Relaxed crystal structures

PoO2 (Fm-3m), relaxed in PBE0:
{"group": "Fm-3m", "cell": {"a": 5.424}, "sites": [["Po", "4a", 0, 0, 0], ["O", "8c", 0.25, 0.25, 0.25]]}

RaF2 (Fm-3m), relaxed in r2SCAN:
{"group": "Fm-3m", "cell": {"a": 6.391}, "sites": [["Ra", "4a", 0, 0, 0], ["F", "8c", 0.25, 0.25, 0.25]]}
